Relaxed point defects in MgBe2Se3 (Cc)

Each is one defect in a periodic cell, named by the atoms that it adds and removes. Nearby atoms may have rearranged, and its site needn't be the most stable one. Unless it was free, the lattice is the bulk crystal's, which may come from another functional.

Se in place of one Mg atom (Be16Mg7Se25, charge +1, atomic moments summing to 0.7 μB), loosely relaxed in r2SCAN:
48
Lattice="-5.3854 5.7942 6.2289 -5.3854 -5.7942 6.2289 7.8606 5.7942 6.2244" pbc="T T T"
Mg -1.03 -1.006 3.097
Se -2.207 1.159 3.718
Se 1.081 2.656 3.894
Se -5.186 -4.403 6.067
Be -5.327 -0.91 6.162
Mg -2.085 0.991 6.23
Be 1.234 2.793 6.175
Be -2.001 4.748 6.169
Be 4.567 4.827 6.169
Se -3.235 -1.21 6.826
Se 0.105 4.586 6.825
Se 0.334 0.921 7.048
Se -3.268 3.1 7.004
Se 3.365 3.092 7.002
Mg -3.141 -1.023 9.337
Be 0.109 0.937 9.3
Be -6.384 0.967 9.3
Be -3.144 2.969 9.282
Be 3.54 3.02 9.263
Mg 0.194 4.771 9.331
Be 3.536 6.75 9.288
Be -6.427 -2.859 9.353
Be -3.074 6.733 9.353
Se 2.312 1.171 9.824
Se -4.276 1.171 9.939
Se -0.948 6.96 9.945
Se -0.733 -0.953 10.144
Se -7.314 -0.944 10.139
Se -7.62 2.675 10.126
Se -1.023 2.681 10.116
Se 2.604 4.851 10.14
Se 2.303 8.449 10.115
Se -4.019 4.851 10.154
Mg -4.156 0.997 12.445
Be -7.409 2.834 12.399
Be -0.94 2.787 12.369
Be -4.121 4.826 12.414
Mg -0.818 6.797 12.447
Be 2.482 8.601 12.375
Se -1.993 4.619 13.072
Se 1.269 10.333 13.051
Se -5.309 3.111 13.243
Se 1.175 3.212 13.25
Se -8.173 0.898 13.31
Se -1.755 0.915 13.258
Se 1.582 6.733 13.263
Be -5.2 2.971 15.513
Mg -1.852 4.704 15.582

Se in place of one Mg atom (Be16Mg7Se25, charge -1, atomic moments summing to 0.7 μB), loosely relaxed in r2SCAN:
48
Lattice="-5.3854 5.7942 6.2289 -5.3854 -5.7942 6.2289 7.8606 5.7942 6.2244" pbc="T T T"
Mg -1.068 -1.087 3.051
Be -0.783 2.637 3.104
Se -2.202 1.079 3.79
Se 1.251 2.606 4.051
Be -1.99 4.78 6.175
Be 4.603 4.812 6.184
Mg -2.138 0.948 6.291
Be 1.295 2.774 6.278
Se -3.317 -1.251 6.854
Se 0.126 4.578 6.859
Se -3.276 3.096 6.993
Se 0.279 0.922 7.062
Se 3.394 3.097 7.073
Se -5.574 -4.004 7.243
Be -6.381 0.897 9.337
Be 0.285 0.934 9.324
Be 3.49 2.89 9.342
Be -3.169 2.959 9.251
Be -2.957 6.692 9.348
Be 3.567 6.798 9.263
Mg -3.117 -1.056 9.363
Mg 0.244 4.718 9.367
Se -4.264 1.141 9.96
Se -1.07 2.661 10.034
Se -0.848 6.915 10.002
Se -7.23 -1.058 10.134
Se -0.709 -0.965 10.147
Se 2.324 1.193 10.06
Se -4.047 4.838 10.138
Se 2.659 4.891 10.093
Se 2.361 8.512 10.097
Se -7.608 2.614 10.167
Be -1.071 2.851 12.24
Be 2.473 4.968 12.304
Be -7.489 2.741 12.441
Be -4.213 4.848 12.402
Be 2.466 8.679 12.376
Mg -4.17 0.991 12.477
Mg -0.83 6.798 12.505
Se 1.303 10.414 13.021
Se 0.83 3.604 13.078
Se -2.128 4.66 13.072
Se -1.74 0.949 13.229
Se -8.227 0.859 13.336
Se -5.36 3.095 13.253
Se 1.601 6.815 13.27
Be -5.158 2.961 15.535
Mg -1.844 4.88 15.63

Se in place of one Mg atom (Be16Mg7Se25, charge -3, atomic moments summing to 0.7 μB), loosely relaxed in r2SCAN:
48
Lattice="-5.3854 5.7942 6.2289 -5.3854 -5.7942 6.2289 7.8606 5.7942 6.2244" pbc="T T T"
Be 1.476 0.95 2.711
Mg -1.104 -0.979 2.931
Be -0.803 2.834 3.376
Se -2.196 1.134 3.913
Se 1.25 2.676 4.221
Be 4.643 4.685 6.173
Be -1.885 4.788 6.202
Mg -2.161 0.909 6.402
Be 1.377 2.764 6.41
Se -3.291 -1.331 6.877
Se -3.232 3.125 6.975
Se 0.203 4.558 7.029
Se 0.26 0.913 7.111
Se -6.065 1.068 7.057
Se 3.523 2.902 7.051
Se -5.673 -4.051 7.814
Be -3.231 2.952 9.217
Be 3.655 6.855 9.207
Be -6.322 0.939 9.305
Be 3.557 2.882 9.293
Be 0.237 8.663 9.344
Mg -3.105 -1.098 9.388
Be 0.262 0.94 9.367
Mg 0.312 4.699 9.729
Se -4.246 1.106 10.015
Se -1.185 2.617 9.965
Se 2.853 4.948 9.964
Se -0.856 6.917 9.982
Se -7.248 -0.996 10.105
Se -0.695 -0.999 10.139
Se 2.303 1.271 10.128
Se -7.543 2.654 10.117
Se -4.152 4.813 10.126
Se 2.41 8.52 10.074
Be -1.107 2.883 12.188
Be 2.594 4.992 12.194
Be -7.452 2.696 12.398
Se 0.704 4.017 12.369
Be -4.302 4.829 12.424
Mg -0.592 6.432 12.414
Be 2.511 8.694 12.356
Mg -4.113 0.948 12.559
Se 1.344 10.397 12.92
Se -2.286 4.607 13.116
Se -8.223 0.827 13.183
Se -1.638 0.936 13.196
Se -5.374 3.05 13.244
Mg -1.91 4.946 15.636

Mg in place of one Se atom (Be16Mg9Se23, charge +2), relaxed in r2SCAN:
48
Lattice="-5.3854 5.7942 6.2289 -5.3854 -5.7942 6.2289 7.8606 5.7942 6.2244" pbc="T T T"
Mg -1.056 -1.047 3.011
Se -2.08 1.224 3.753
Mg 0.518 1.819 4.315
Be -2.016 4.788 6.145
Be 4.617 4.891 6.142
Be -5.326 -0.907 6.189
Mg -2.177 0.943 6.35
Be 1.38 2.977 6.637
Se 0.126 4.702 6.8
Se -3.268 -1.256 6.952
Se 0.353 1.015 6.95
Se -3.257 3.128 6.984
Se 3.475 3.159 7.07
Be -6.835 -2.668 9.034
Be -2.766 6.483 9.082
Be -3.103 2.896 9.22
Be -6.338 1.021 9.273
Be 3.558 3.006 9.346
Mg 0.279 4.821 9.347
Be 3.515 6.8 9.259
Be 0.172 0.995 9.373
Mg -3.323 -1.364 9.527
Se -4.221 1.109 9.897
Se 2.322 1.224 9.915
Se -0.893 7.023 9.931
Se -7.323 -0.88 10.113
Se -0.792 -0.925 10.11
Se -7.58 2.703 10.149
Se -1.011 2.743 10.077
Se -4.008 4.935 10.107
Se 2.351 8.517 10.095
Se 2.688 4.916 10.154
Be -0.877 2.848 12.349
Mg 2.495 1.035 12.418
Mg -4.091 1.112 12.403
Be -7.423 2.86 12.404
Be -4.065 4.859 12.405
Be 2.479 8.631 12.364
Mg -0.802 6.823 12.451
Se -1.976 4.655 13.03
Se 1.347 10.445 12.982
Se 1.256 3.148 13.117
Se -8.313 0.923 13.177
Se -5.31 3.181 13.213
Se 1.595 6.767 13.246
Se -1.703 0.967 13.254
Be -5.159 3.054 15.482
Mg -1.91 4.85 15.543

Mg in place of one Se atom (Be16Mg9Se23, charge +4), loosely relaxed in r2SCAN:
48
Lattice="-5.3854 5.7942 6.2289 -5.3854 -5.7942 6.2289 7.8606 5.7942 6.2244" pbc="T T T"
Mg -0.937 -0.935 3.24
Se -2.148 1.223 3.726
Se 1.118 2.734 3.901
Mg -4.248 -2.87 5.52
Mg -1.693 1.661 6.111
Be 1.225 2.853 6.208
Be 4.573 4.849 6.225
Be -2.064 4.877 6.174
Se 0.061 4.678 6.813
Se 3.306 3.161 6.985
Se 0.435 0.929 7.103
Se -3.321 3.235 7.059
Be 3.432 2.981 9.137
Be -6.34 0.909 9.342
Be 0.238 1.011 9.344
Be -3.073 3.042 9.315
Mg 0.171 4.809 9.315
Be 3.608 6.9 9.319
Be -6.363 -2.766 9.35
Be -3.032 6.823 9.377
Mg -3.037 -0.921 9.743
Se -4.244 1.241 9.938
Se -0.918 7.007 9.939
Se 2.409 1.208 10.023
Se -0.961 2.705 10.132
Se -7.307 -0.906 10.163
Se -0.607 -0.9 10.198
Se -7.559 2.744 10.198
Se -3.93 4.923 10.172
Se 2.68 4.913 10.237
Se 2.343 8.509 10.162
Be -6.973 2.344 12.303
Be 1.854 4.991 12.274
Be -0.901 2.821 12.36
Be -4.029 4.865 12.394
Mg -0.893 6.855 12.444
Be 2.483 8.608 12.393
Mg 2.221 0.679 12.526
Mg -4.074 1.07 12.485
Se -1.933 4.629 13.073
Se 1.406 3.095 13.25
Se 1.204 10.206 13.233
Se -1.686 0.959 13.303
Se -8.445 1.057 13.276
Se -5.297 3.186 13.29
Se 1.541 6.777 13.317
Be -5.151 2.986 15.582
Mg -1.834 4.778 15.564

Mg in place of one Se atom (Be16Mg9Se23, charge -2), loosely relaxed in r2SCAN:
48
Lattice="-5.3854 5.7942 6.2289 -5.3854 -5.7942 6.2289 7.8606 5.7942 6.2244" pbc="T T T"
Mg -0.998 -0.981 3.063
Se -2.081 1.248 3.743
Mg 0.567 1.95 3.989
Be -1.91 4.73 6.04
Be 1.47 2.884 6.128
Be 4.66 4.874 6.172
Mg -2.071 0.887 6.282
Se 0.176 4.584 6.808
Se 6.814 4.791 6.783
Se -3.25 -1.279 6.922
Se 0.389 0.963 7.027
Se -3.211 3.061 6.957
Se 3.485 3.146 7.103
Mg -5.15 -4.441 7.29
Be -6.285 -2.3 8.929
Be -3.058 6.524 9.046
Be -6.399 1.019 9.281
Be -3.131 2.817 9.254
Mg 0.236 4.776 9.313
Be 3.598 6.846 9.292
Be 0.237 0.924 9.356
Be 3.507 2.972 9.351
Mg -3.698 -1.53 9.544
Se -4.272 1.033 9.889
Se -0.979 6.927 9.895
Se -7.462 -0.831 10.045
Se -0.853 -0.965 10.144
Se 2.296 1.283 10.124
Se -1.037 2.683 10.058
Se -7.576 2.752 10.128
Se -3.979 4.682 10.124
Se 2.667 4.96 10.114
Se 2.314 8.538 10.105
Be -0.922 2.886 12.302
Mg -4.138 1.005 12.399
Be -7.407 2.802 12.381
Be -4.111 4.836 12.407
Be 2.539 4.912 12.361
Mg -0.851 6.844 12.396
Be 2.498 8.717 12.391
Se 1.151 3.283 12.996
Se -8.123 0.796 13.071
Se -2.02 4.673 13.065
Se -5.3 3.115 13.238
Se 1.58 6.822 13.22
Se -1.721 0.992 13.251
Be -5.253 2.99 15.537
Mg -2.03 4.953 15.6

Mg in place of one Se atom (Be16Mg9Se23, charge -4), loosely relaxed in r2SCAN:
48
Lattice="-5.3854 5.7942 6.2289 -5.3854 -5.7942 6.2289 7.8606 5.7942 6.2244" pbc="T T T"
Mg -0.836 -0.799 3.424
Se -2.242 1.456 3.504
Mg 0.582 1.763 4.13
Mg -1.755 0.693 5.981
Be -1.917 4.701 6.024
Be -5.329 2.937 6.192
Be 4.689 4.85 6.246
Be 1.414 2.845 6.26
Se -3.097 2.894 6.815
Se 0.184 4.666 6.798
Se -3.271 -1.256 6.92
Se 3.477 3.134 7.153
Se 0.452 1.051 7.324
Mg -5.19 -4.517 7.397
Be -6.39 -2.463 8.998
Be -3.058 6.391 9.013
Be -2.944 2.673 9.103
Be 3.494 6.938 9.214
Be -6.377 1.059 9.259
Mg 0.211 4.813 9.308
Be 3.554 2.969 9.401
Mg -3.872 -1.621 9.513
Be 0.383 0.937 9.535
Se -4.229 0.992 9.839
Se -3.737 4.501 9.921
Se -0.988 6.981 9.885
Se -7.413 -0.798 10.025
Se -0.913 2.661 10.104
Se -7.533 2.803 10.123
Se 2.654 4.988 10.108
Se 2.262 8.603 10.108
Se -0.822 -0.938 10.228
Se 2.444 1.251 10.278
Be -4.877 5.122 11.995
Mg -4.179 1.114 12.349
Be -0.909 2.954 12.344
Be -7.453 2.792 12.384
Be 2.537 4.917 12.364
Mg -0.895 6.813 12.403
Se 1.189 3.266 13.012
Se -2.062 4.688 13.028
Se -8.163 0.762 13.06
Se -1.781 1.006 13.196
Se -5.375 3.193 13.202
Se 1.568 6.834 13.2
Se 1.427 10.529 13.202
Be -5.276 3.054 15.534
Mg -1.973 4.956 15.513

Mg in place of one Se atom (Be16Mg9Se23, charge +3, atomic moments summing to 0.3 μB), relaxed in r2SCAN:
48
Lattice="-5.3854 5.7942 6.2289 -5.3854 -5.7942 6.2289 7.8606 5.7942 6.2244" pbc="T T T"
Mg -1.065 -1.078 2.993
Se -2.06 1.217 3.738
Mg 0.447 1.673 4.397
Be -2.013 4.759 6.124
Be 4.619 4.894 6.165
Mg -2.202 0.936 6.333
Be 1.385 2.954 6.822
Se 0.14 4.673 6.769
Se -3.283 -1.276 6.933
Se 0.347 1 6.957
Se -3.259 3.122 6.975
Se 3.49 3.149 7.082
Be -6.97 -2.67 8.974
Be -2.69 6.355 9.02
Be -3.085 2.908 9.194
Be 3.481 6.795 9.247
Be -6.366 1.024 9.254
Mg 0.278 4.854 9.344
Mg -3.176 -1.048 9.432
Be 0.191 1.021 9.415
Be 3.567 3.015 9.357
Se -4.262 1.199 9.93
Se 2.328 1.243 9.919
Se -0.928 7.052 9.943
Se -7.302 -0.895 10.099
Se -0.738 -0.91 10.129
Se -1.013 2.767 10.065
Se -4.018 4.961 10.111
Se 2.35 8.516 10.092
Se -7.586 2.693 10.157
Se 2.68 4.918 10.154
Be -0.885 2.846 12.334
Mg 2.496 1.021 12.419
Mg -4.084 1.111 12.44
Be -7.406 2.841 12.405
Be -4.05 4.84 12.424
Be 2.508 4.888 12.407
Be 2.474 8.626 12.355
Mg -0.801 6.806 12.463
Se -1.975 4.645 13.037
Se 1.349 10.436 12.976
Se 1.247 3.135 13.095
Se -8.302 0.899 13.156
Se -5.312 3.182 13.219
Se 1.599 6.765 13.24
Se -1.694 0.966 13.256
Be -5.145 3.051 15.471
Mg -1.917 4.861 15.552

Mg in place of one Se atom (Be16Mg9Se23, charge +1, atomic moments summing to 0.4 μB), relaxed in r2SCAN:
48
Lattice="-5.3854 5.7942 6.2289 -5.3854 -5.7942 6.2289 7.8606 5.7942 6.2244" pbc="T T T"
Mg -1.02 -1.06 3.018
Se -2.094 1.181 3.76
Mg 0.611 1.844 4.264
Be -1.982 4.765 6.138
Mg -5.339 -4.749 6.183
Be -5.32 -0.914 6.221
Be 4.641 4.904 6.152
Be 1.42 3.136 6.328
Mg -2.13 0.891 6.369
Se 0.395 1.062 6.913
Se 0.099 4.75 6.901
Se -3.282 -1.281 7.036
Se -3.236 3.083 6.979
Se 3.477 3.211 7.085
Be -6.802 -2.738 9.022
Be -2.937 6.546 9.034
Be -3.106 2.874 9.24
Be -6.338 1.001 9.282
Be 0.209 1.011 9.311
Be 3.556 3.027 9.336
Be 3.528 6.792 9.284
Mg 0.223 4.876 9.41
Mg -3.319 -1.425 9.698
Se -4.224 1.081 9.914
Se 2.349 1.223 9.896
Se -1.011 7.064 9.938
Se -7.289 -0.933 10.101
Se -0.758 -0.896 10.113
Se -0.996 2.733 10.076
Se -3.989 4.843 10.094
Se 2.335 8.509 10.099
Se -7.579 2.706 10.152
Se 2.667 4.919 10.184
Be -0.889 2.844 12.337
Mg -4.126 1.11 12.424
Be -7.443 2.851 12.42
Be -4.078 4.874 12.394
Be 2.497 8.626 12.372
Mg -0.842 6.871 12.451
Se -1.976 4.663 13.023
Se 1.376 10.457 12.985
Se -8.299 0.875 13.11
Se 1.24 3.129 13.103
Se -5.321 3.194 13.223
Se 1.573 6.768 13.248
Se -1.717 0.976 13.264
Be -5.197 3.048 15.494
Mg -1.889 4.833 15.543

Mg in place of one Se atom (Be16Mg9Se23, charge -1, atomic moments summing to 0.5 μB), relaxed in r2SCAN:
48
Lattice="-5.3854 5.7942 6.2289 -5.3854 -5.7942 6.2289 7.8606 5.7942 6.2244" pbc="T T T"
Mg -1.02 -0.999 3.05
Se -2.191 1.197 3.745
Mg 0.619 1.955 3.997
Be 1.51 3.122 6.081
Be -1.917 4.709 6.057
Be -5.35 -0.905 6.202
Be 4.668 4.903 6.173
Mg -2.106 0.853 6.315
Se 0.407 1.043 6.885
Se 0.15 4.659 6.869
Mg -5.201 -4.535 6.982
Se -3.297 -1.314 7.031
Se -3.217 3.047 6.956
Se 3.496 3.188 7.102
Be -6.617 -2.704 8.991
Be -3.007 6.539 9.007
Be -3.128 2.832 9.239
Be -6.372 0.98 9.287
Be 0.278 1.003 9.316
Be 3.517 6.803 9.289
Be 3.522 2.991 9.363
Mg 0.214 4.82 9.371
Mg -3.36 -1.483 9.749
Se -4.245 1.034 9.896
Se -0.983 6.997 9.908
Se -7.365 -0.925 10.053
Se -0.756 -0.898 10.123
Se 2.335 1.267 10.097
Se -7.569 2.73 10.14
Se -1.028 2.697 10.054
Se -3.979 4.737 10.08
Se 2.317 8.533 10.096
Se 2.638 4.925 10.171
Be -0.952 2.88 12.307
Mg -4.16 1.057 12.406
Be -7.431 2.819 12.401
Be -4.111 4.87 12.366
Mg -0.852 6.865 12.415
Be 2.503 8.683 12.377
Se 1.113 3.237 13.038
Se 1.423 10.547 13.007
Se -8.137 0.795 13.06
Se -2.029 4.69 13.054
Se -1.747 0.985 13.244
Se -5.318 3.166 13.224
Se 1.572 6.809 13.238
Be -5.217 3.026 15.516
Mg -1.955 4.921 15.596

Mg in place of one Se atom (Be16Mg9Se23, charge -3, atomic moments summing to 0.4 μB), relaxed in r2SCAN:
48
Lattice="-5.3854 5.7942 6.2289 -5.3854 -5.7942 6.2289 7.8606 5.7942 6.2244" pbc="T T T"
Mg -0.889 -0.816 3.398
Se -2.373 1.361 3.546
Mg 0.548 1.735 4.123
Mg -1.825 0.672 6.013
Be -1.915 4.686 6.057
Be -5.324 -0.897 6.186
Be -5.333 2.914 6.194
Be 1.455 3.047 6.184
Be 4.688 4.88 6.22
Se -3.117 2.899 6.838
Se 0.166 4.731 6.854
Se -3.297 -1.295 7.031
Mg -5.221 -4.608 7.079
Se 3.494 3.177 7.135
Se 0.462 1.136 7.188
Be -6.58 -2.681 8.998
Be -3.016 6.452 8.984
Be -2.958 2.713 9.119
Be 3.403 6.9 9.214
Be -6.347 1.025 9.269
Be 0.404 1.005 9.447
Be 3.551 2.969 9.395
Mg 0.193 4.83 9.363
Mg -3.488 -1.622 9.75
Se -4.204 0.986 9.853
Se -3.75 4.579 9.907
Se -0.978 7.024 9.902
Se -7.311 -0.877 10.048
Se -0.916 2.664 10.106
Se -7.546 2.765 10.126
Se 2.629 4.949 10.148
Se 2.254 8.606 10.111
Se -0.79 -0.892 10.182
Se 2.451 1.222 10.245
Be -4.917 5.124 11.96
Mg -4.186 1.16 12.355
Be -7.469 2.812 12.39
Be -0.921 2.942 12.355
Mg -0.872 6.83 12.428
Se 1.184 3.23 13.041
Se -2.034 4.696 13.034
Se -8.156 0.772 13.055
Se -1.794 1 13.194
Se -5.392 3.239 13.198
Se 1.582 6.815 13.22
Se 1.407 10.501 13.2
Be -5.254 3.084 15.528
Mg -1.895 4.916 15.522

Mg in place of one Se atom (Be16Mg9Se23, charge -5, atomic moments summing to 0.3 μB), loosely relaxed in r2SCAN:
48
Lattice="-5.3854 5.7942 6.2289 -5.3854 -5.7942 6.2289 7.8606 5.7942 6.2244" pbc="T T T"
Mg -0.871 -0.739 3.439
Se -2.398 1.422 3.488
Mg 0.614 1.786 4.135
Mg -1.739 0.767 5.917
Be -1.923 4.708 6.033
Be 1.387 2.842 6.24
Be -5.339 2.943 6.202
Be 4.691 4.851 6.244
Se -3.111 2.915 6.838
Se 0.176 4.664 6.79
Se -3.263 -1.204 6.886
Se 6.814 4.751 6.971
Se 3.474 3.135 7.142
Se 0.456 1.038 7.328
Mg -5.146 -4.489 7.515
Be -6.414 -2.554 9.059
Be -2.97 2.704 9.135
Be -2.975 6.497 9.051
Be 3.39 6.898 9.194
Be -6.37 1.035 9.261
Mg 0.22 4.769 9.292
Be 3.564 2.951 9.391
Mg -3.779 -1.703 9.495
Be 0.397 0.914 9.532
Se -4.22 0.98 9.824
Se -3.737 4.565 9.925
Se -0.895 6.951 9.887
Se -7.397 -0.822 10.037
Se -0.916 2.645 10.108
Se -7.519 2.796 10.102
Se 2.625 4.933 10.106
Se 2.239 8.612 10.105
Se -0.804 -0.932 10.229
Se 2.46 1.238 10.27
Be -4.964 5.159 11.951
Mg -4.21 1.118 12.333
Be -0.889 2.934 12.349
Be -7.451 2.836 12.369
Be 2.53 4.894 12.372
Mg -0.895 6.816 12.398
Se 1.2 3.234 13.033
Se -2.014 4.678 13.038
Se -8.144 0.795 13.069
Se -1.82 0.995 13.171
Se -5.37 3.209 13.192
Se 1.568 6.824 13.2
Be -5.263 3.06 15.529
Mg -1.949 4.941 15.517

Be in place of one Se atom (Be17Mg8Se23, charge +2), relaxed in r2SCAN:
48
Lattice="-5.3854 5.7942 6.2289 -5.3854 -5.7942 6.2289 7.8606 5.7942 6.2244" pbc="T T T"
Mg -1.038 -1.059 2.998
Se -1.885 1.234 3.818
Be 0.335 1.497 4.489
Be -5.318 -0.91 6.214
Be -1.983 4.828 6.155
Be 4.612 4.864 6.15
Be 1.365 2.95 6.266
Mg -2.159 0.946 6.389
Se 0.39 1.043 6.789
Se 0.158 4.697 6.751
Se -3.268 -1.249 7.002
Se -3.24 3.148 6.986
Se 3.428 3.155 7.005
Be -6.619 -2.697 9.135
Be -3.079 2.864 9.2
Be -2.902 6.664 9.174
Be 3.371 6.783 9.22
Be -6.343 1.03 9.281
Be 3.519 3.006 9.288
Mg 0.273 4.83 9.288
Be 0.14 0.99 9.546
Mg -3.418 -1.479 9.603
Se -4.218 1.11 9.896
Se 2.301 1.204 9.88
Se -0.908 7.034 9.902
Se -7.288 -0.883 10.12
Se -0.833 -0.934 10.114
Se -7.611 2.712 10.133
Se -1.002 2.772 10.108
Se -4.021 4.998 10.109
Se 2.357 8.53 10.1
Se 2.682 4.91 10.16
Mg 2.511 1.046 12.4
Mg -4.084 1.131 12.4
Be -7.445 2.867 12.407
Be -0.848 2.881 12.407
Be -4.051 4.867 12.375
Mg -0.784 6.848 12.418
Be 2.49 8.636 12.377
Se -1.96 4.683 13.024
Se 1.35 10.454 12.967
Se -8.324 0.949 13.214
Se 1.294 3.148 13.17
Se -5.309 3.204 13.197
Se 1.602 6.774 13.248
Se -1.679 0.975 13.273
Be -5.172 3.06 15.468
Mg -1.862 4.839 15.528

Be in place of one Se atom (Be17Mg8Se23, charge +4), relaxed in r2SCAN:
48
Lattice="-5.3854 5.7942 6.2289 -5.3854 -5.7942 6.2289 7.8606 5.7942 6.2244" pbc="T T T"
Mg -1.146 -0.938 3.084
Se -2.265 1.253 3.69
Se 0.993 2.815 3.959
Be -1.909 -2.495 5.916
Be -1.807 4.507 5.919
Mg -2.268 0.917 6.148
Be 1.281 2.917 6.187
Be 4.564 4.881 6.171
Se -3.326 -1.246 6.878
Se 0.097 4.723 6.9
Se 0.189 1.083 7.044
Se 3.347 3.183 7
Se -3.113 3.209 7.057
Be -0.975 2.909 7.808
Be -6.494 -2.768 9.303
Be 0.234 0.984 9.312
Be -6.376 1.067 9.267
Be 3.468 3.063 9.259
Be 3.491 6.804 9.259
Mg -3.105 -0.945 9.372
Be -3.146 3.071 9.369
Mg 0.215 4.984 9.493
Se -1.098 7.09 9.85
Se -4.277 1.254 9.894
Se 2.342 1.252 9.87
Be -3.205 6.86 9.876
Se 2.223 8.51 10.019
Se -7.359 -0.837 10.089
Se -7.662 2.71 10.116
Se -1.001 2.797 10.055
Se 2.615 4.92 10.137
Se -0.721 -0.842 10.155
Se -4.125 4.927 10.157
Be 2.112 8.57 12.192
Mg 2.031 1.064 12.294
Mg -4.103 1.185 12.383
Be -4.126 4.779 12.377
Be 2.464 4.874 12.362
Mg -0.866 6.896 12.412
Be -0.864 2.932 12.645
Se -2.044 4.724 13.041
Se 1.324 10.401 13.051
Se -1.746 0.994 13.233
Se -5.395 3.187 13.222
Se 1.546 6.754 13.225
Se 1.256 3.2 13.267
Be -5.282 3.1 15.504
Mg -1.938 4.829 15.569

Be in place of one Se atom (Be17Mg8Se23, charge -2), loosely relaxed in r2SCAN:
48
Lattice="-5.3854 5.7942 6.2289 -5.3854 -5.7942 6.2289 7.8606 5.7942 6.2244" pbc="T T T"
Mg -1.031 -1 2.971
Se -2.147 1.157 3.776
Se 1.16 2.723 3.798
Be 1.261 2.825 6.137
Be 4.627 4.831 6.105
Mg -4.75 -3.638 6.151
Be -2.145 -2.88 6.181
Be -3.599 -1.366 6.198
Mg -2.207 0.697 6.317
Be -2.017 4.714 6.276
Be -5.519 -0.947 6.722
Se 6.753 4.758 6.699
Se 0.128 4.555 6.931
Se 0.316 0.969 7.025
Se -3.251 3.009 7.025
Se 3.376 3.126 6.988
Mg -3.296 -1.084 8.522
Be -6.434 -2.859 9.348
Be -6.356 0.949 9.331
Be 0.234 0.952 9.324
Be -3.14 2.925 9.285
Be 3.602 2.939 9.253
Be -3.047 6.694 9.286
Be 3.616 6.76 9.337
Mg 0.406 4.73 9.482
Se -4.208 1.049 9.893
Se -0.82 -0.949 10.03
Se 2.378 1.24 10.025
Se -0.895 6.901 9.968
Se -7.52 2.655 10.089
Se 2.335 8.456 10.15
Se -7.297 -0.966 10.231
Se -0.993 2.696 10.173
Se -4.037 4.821 10.164
Se 2.891 4.825 10.36
Mg -4.194 0.948 12.404
Be -4.191 4.831 12.448
Be -1.003 2.786 12.465
Mg -0.929 6.773 12.474
Be 2.433 8.676 12.453
Se -2.097 4.618 13.139
Se -5.338 3.068 13.233
Se -8.248 0.799 13.298
Se -1.812 0.875 13.293
Se 1.009 3.111 13.349
Se 1.423 6.813 13.319
Be -5.192 2.979 15.513
Mg -1.876 4.814 15.689

Be in place of one Se atom (Be17Mg8Se23, charge -4), loosely relaxed in r2SCAN:
48
Lattice="-5.3854 5.7942 6.2289 -5.3854 -5.7942 6.2289 7.8606 5.7942 6.2244" pbc="T T T"
Se -2.227 1.18 3.722
Se 1.048 2.679 3.809
Mg -1.548 -1.27 4.421
Mg -4.236 -3.353 5.741
Be -5.125 -0.941 6.147
Be 1.167 2.772 6.059
Be -2.06 4.763 6.19
Be 4.748 4.842 6.183
Mg -2.324 0.848 6.354
Be -3.119 -1.328 6.459
Se 3.266 3.126 6.805
Se 0.061 4.559 6.796
Be -1.893 -2.757 6.9
Se 0.285 0.951 7.027
Se -3.282 3.112 7.062
Mg -3.038 -1.144 8.774
Be 3.356 2.899 8.988
Be -6.442 0.824 9.14
Be -6.468 -2.922 9.165
Be 0.161 0.961 9.312
Be -3.261 2.961 9.326
Mg 0.136 4.781 9.307
Be -3.179 6.68 9.315
Be 3.56 6.771 9.271
Se -7.862 2.388 9.686
Se -4.32 1.066 9.891
Se 2.243 1.234 9.978
Se 2.552 4.853 9.968
Se -0.994 6.94 10.005
Se -7.347 -1.042 10.121
Se -1.088 2.706 10.131
Se -0.743 -0.937 10.152
Se -4.207 4.796 10.244
Se 2.343 8.49 10.194
Mg -4.109 0.907 12.379
Be -0.809 2.83 12.433
Be -4.088 4.846 12.495
Mg -0.775 6.851 12.534
Be 2.388 8.727 12.518
Se -1.955 4.67 13.125
Se 1.637 6.664 13.148
Se -1.73 0.94 13.233
Se 1.28 3.08 13.152
Se 1.343 10.466 13.164
Se -8.219 0.832 13.325
Se -5.086 3.016 13.4
Be -5.132 2.975 15.639
Mg -1.935 4.859 15.67

Be in place of one Se atom (Be17Mg8Se23, charge +3, atomic moments summing to 0.3 μB), relaxed in r2SCAN:
48
Lattice="-5.3854 5.7942 6.2289 -5.3854 -5.7942 6.2289 7.8606 5.7942 6.2244" pbc="T T T"
Mg -1.148 -0.95 3.026
Se -2.266 1.242 3.67
Se 0.985 2.797 3.937
Be -1.988 -2.599 5.959
Be -1.988 4.731 6.02
Mg -2.203 0.917 6.124
Be 1.272 2.926 6.168
Be 4.596 4.912 6.164
Mg -5.093 -4.733 6.299
Se -3.329 -1.201 6.864
Se 0.037 4.734 6.878
Se 3.345 3.203 7.002
Se 0.231 1.095 7.08
Se -3.126 3.159 7.063
Be -0.997 2.913 7.785
Be -6.501 -2.76 9.277
Be -6.433 1.036 9.272
Be 3.439 3.036 9.271
Be 3.481 6.801 9.266
Mg -3.131 -0.95 9.364
Be 0.246 0.995 9.382
Be -3.186 3.05 9.355
Mg 0.2 4.994 9.46
Be -3.237 6.847 9.619
Se -4.319 1.236 9.909
Se -1.115 7.09 9.851
Se 2.331 1.268 9.998
Se 2.217 8.513 10.031
Se -7.398 -0.858 10.102
Se -0.742 -0.849 10.146
Se -7.672 2.723 10.097
Se -1.019 2.805 10.05
Se -4.132 4.92 10.139
Se 2.588 4.919 10.142
Be 2.088 8.599 12.222
Mg -4.122 1.173 12.401
Be -4.12 4.765 12.354
Be 2.43 4.857 12.384
Mg -0.915 6.89 12.404
Be -0.815 2.891 12.621
Se -2.034 4.688 13.041
Se 1.369 10.499 12.989
Se -1.758 0.992 13.233
Se 1.309 3.105 13.237
Se -5.419 3.186 13.212
Se 1.502 6.756 13.224
Be -5.29 3.085 15.498
Mg -1.979 4.867 15.571
